Relaxed structures from a DFT study of these cases:
- a Si dangling bond (backed by three Si, a centre of the Pb family) with added H near the interface of Si2N2O on Si(001)
- a Si dangling bond (backed by three Si, a centre of the Pb family) near the interface of Si2N2O on Si(001)

They can include metastable forms and reference structures, such as a clean host or a free molecule. Learned potentials proposed many of the starting structures, and made any amorphous part.

A periodic cell (H9N50O25Si161, charge -1), relaxed in HSE06:
245
Lattice="11.5491 0 0 0 11.5491 0 -0.0578 0.2343 28.0609" pbc="T T T"
O 7.339 7.488 0.093
N 11.323 0.228 0.164
N 3.502 3.326 0.365
Si 9.496 3.911 0.726
Si 6.539 11.496 0.678
Si 1.376 0.328 0.896
Si 5.099 3.692 0.936
Si 5.879 7.635 0.863
Si 1.355 7.759 0.913
Si 9.699 0.101 0.982
Si 10.469 7.805 1.012
Si 2.077 4.014 1.146
Si 1.888 9.803 2.044
Si 5.818 1.812 2.12
Si 9.616 5.863 2.09
Si 5.957 9.65 2.098
Si 9.52 2.063 2.25
Si 5.582 5.71 2.187
Si 9.748 9.68 2.259
Si 1.67 2.079 2.416
Si 1.917 5.975 2.37
Si 3.892 9.759 3.38
Si 3.809 1.914 3.489
Si 7.636 5.818 3.453
Si 7.626 1.985 3.602
Si 11.464 5.769 3.598
Si 7.776 9.619 3.579
Si 0.084 9.747 3.621
Si 11.351 2.046 3.74
Si 3.826 5.93 3.692
Si 3.837 0.047 4.889
Si 3.834 3.881 4.869
Si 7.672 3.939 4.897
Si 7.659 7.705 4.925
Si 11.514 7.757 4.911
Si 3.874 7.895 4.915
Si 7.679 11.579 4.927
Si 11.496 0.082 5.008
Si 11.477 3.946 5.054
Si 5.747 3.936 6.25
Si 1.915 7.778 6.239
Si 1.918 0.079 6.267
Si 1.931 3.893 6.277
Si 9.54 3.937 6.341
Si 5.758 7.843 6.331
Si 9.587 7.758 6.3
Si 5.747 11.568 6.29
Si 9.566 11.587 6.339
Si 5.763 2.001 7.6
Si 1.941 5.834 7.61
Si 5.736 5.849 7.625
Si 1.848 9.696 7.585
Si 1.926 1.99 7.653
Si 9.58 1.992 7.666
Si 9.584 5.845 7.69
Si 9.547 9.675 7.702
Si 5.608 9.721 7.757
Si -0.018 1.998 8.997
Si 3.859 2.035 8.993
Si 7.655 2.002 9.014
Si 0.011 5.806 8.982
Si 3.833 5.808 9.01
Si 7.646 5.838 9.027
Si 7.598 9.721 9.025
Si 11.529 9.693 9.003
Si 3.526 9.721 9.221
H 2.152 9.732 10.181
Si 0.024 7.732 10.313
Si 0.001 0.086 10.355
Si 7.669 0.106 10.399
Si 3.865 0.181 10.396
Si 0 3.9 10.394
Si 3.813 3.907 10.414
Si 7.662 3.903 10.409
Si 3.85 7.705 10.358
Si 7.654 7.777 10.35
Si 9.628 7.73 11.621
Si 9.627 0.106 11.712
Si 1.927 0.169 11.721
Si 5.745 7.716 11.713
Si 1.932 7.76 11.69
Si 5.753 0.146 11.781
Si 1.893 3.9 11.821
Si 5.734 3.884 11.79
Si 9.615 3.893 11.759
Si 1.919 9.744 12.939
Si 9.638 9.656 12.938
Si 5.699 9.68 12.98
Si 5.755 5.816 13.121
Si 1.916 5.876 13.115
Si 9.58 5.864 13.052
Si 9.662 1.979 13.172
Si 1.883 1.994 13.263
Si 5.73 2.019 13.264
Si 7.676 9.547 14.192
Si 3.776 9.699 14.337
Si 0.016 9.826 14.272
Si 11.493 5.986 14.393
Si 7.743 1.947 14.53
Si 3.849 5.8 14.504
Si 7.685 5.777 14.469
Si 3.788 1.99 14.705
Si 11.517 2.044 14.693
Si 7.664 11.368 15.587
Si 3.778 7.804 15.716
Si 7.604 7.757 15.722
Si -0.02 8 15.662
Si 7.827 3.894 15.906
Si -0.006 4.189 15.855
Si 3.8 11.443 15.906
Si 11.441 11.491 15.937
Si 3.81 4.005 16.08
Si 9.556 8.229 16.905
Si 5.85 10.689 16.888
Si 1.854 7.866 17.078
Si 5.655 8.173 17.051
Si 5.898 3.668 17.224
Si 9.368 11.12 17.16
Si 9.734 4.428 17.323
Si 1.8 4.642 17.322
Si 1.832 11.104 17.256
O 9.29 1.002 18.007
N 1.69 6.303 18.028
N 1.908 9.445 17.982
N 9.106 9.594 18.05
N 6.085 2.192 18.262
H 10.055 3.367 18.3
O 5.331 7.257 18.421
O 1.503 3.5 18.487
Si 9.77 6.591 18.458
N 1.941 0.657 18.609
N 6.307 4.685 18.627
Si 6.158 0.493 18.72
N 8.265 7.163 19.093
Si 1.734 2.205 19.419
Si 5.504 5.973 19.417
Si 8.848 1.457 19.485
Si 6.639 3.256 19.504
Si 8.306 8.857 19.471
N 11.024 7.047 19.64
N 4.862 11.214 19.604
Si 3.32 0.341 19.71
Si 1.118 6.555 19.676
Si 1.663 9.452 19.683
N 7.495 0.481 19.876
H 7.912 6.684 19.914
O 6.824 9.395 19.935
N 3.373 2.049 19.972
N 8.24 3.013 19.966
N 4.111 5.132 19.997
O 0.09 9.653 20.04
N 2.111 7.907 20.338
O 10.12 1.171 20.446
N 2.533 10.622 20.61
Si 4.118 3.415 20.659
Si 10.851 8.399 20.717
Si 5.519 10.018 20.748
O 5.708 3.119 20.844
N 1.343 5.313 20.781
O 6.263 6.475 20.827
N 0.807 2.491 20.934
N 9.235 8.799 20.937
Si 2.999 5.475 21.238
N 4.732 8.597 21.434
Si 7.493 0.339 21.59
Si 10.845 2.068 21.588
Si 8.433 3.259 21.677
O 10.042 3.492 21.783
Si 1.342 3.9 21.785
Si 3.08 8.133 21.801
N 3.058 3.881 21.875
N 6.025 11.142 21.992
H 7.694 4.432 22.123
Si 5.906 7.452 22.102
O -0.035 8.178 22.186
Si 2.422 10.775 22.283
N 8.708 10.979 22.34
N 8.039 1.769 22.487
N 3.068 6.584 22.509
Si 8.685 9.295 22.475
N 7.171 8.473 22.739
O 3.612 11.717 22.742
O 1.081 11.436 22.838
N 2.581 9.252 22.985
Si 5.132 0.326 23.227
N 10.752 1.421 23.208
Si 9.138 0.717 23.405
N 5.16 2.036 23.391
H 6.035 2.538 23.414
N 0.799 4.261 23.432
N 5.381 6.392 23.467
H 6.793 8.805 23.625
Si 11.089 8.069 23.745
Si 0.811 1.091 23.887
O 7.944 6.052 23.868
N 9.731 9.129 23.91
N 2.19 2.138 23.961
Si 3.774 5.978 23.988
N 10.523 6.496 23.952
Si 3.861 2.609 24.304
N 3.487 4.322 24.441
Si 11.31 5.097 24.422
Si 6.525 5.977 24.617
Si 2.179 9.348 24.64
Si 1.881 3.693 24.679
Si 9.201 5.938 24.833
N 0.868 8.204 24.843
N 5.409 11.36 24.823
H 1.743 10.68 24.935
N 8.525 11.576 24.904
N 9.87 4.354 25.023
H 5.197 10.423 25.134
O 6.544 4.487 25.248
Si 9.207 10.043 25.275
O 0.558 0.713 25.445
N 3.203 6.798 25.4
O 3.432 9.304 25.742
O 6.436 7.134 25.763
N 0.691 5.509 25.858
Si 1.509 6.976 25.87
N 4.12 2.079 25.969
Si 5.418 0.985 26.07
N 6.864 1.962 26.138
O 8.086 9.194 26.104
O 8.904 6.685 26.243
N 9.792 1.743 26.323
N 1.631 3.233 26.34
O 10.412 10.495 26.275
Si 8.256 0.986 26.372
Si 10.973 0.48 26.542
Si 9.76 3.436 26.453
Si 6.877 3.625 26.608
Si 7.697 7.715 26.603
Si 3.534 7.95 26.652
Si 2.938 2.43 27.153
Si 0.799 4.411 27.262
N 8.372 3.883 27.369
N 1.975 7.662 27.389
O 5.449 11.677 27.462
O 5.786 4.218 27.596
N 10.786 3.99 27.696
O 4.701 8.022 27.729
H 10.009 8.173 27.66
O 2.401 1.012 27.793
N 8.139 0.295 28.002
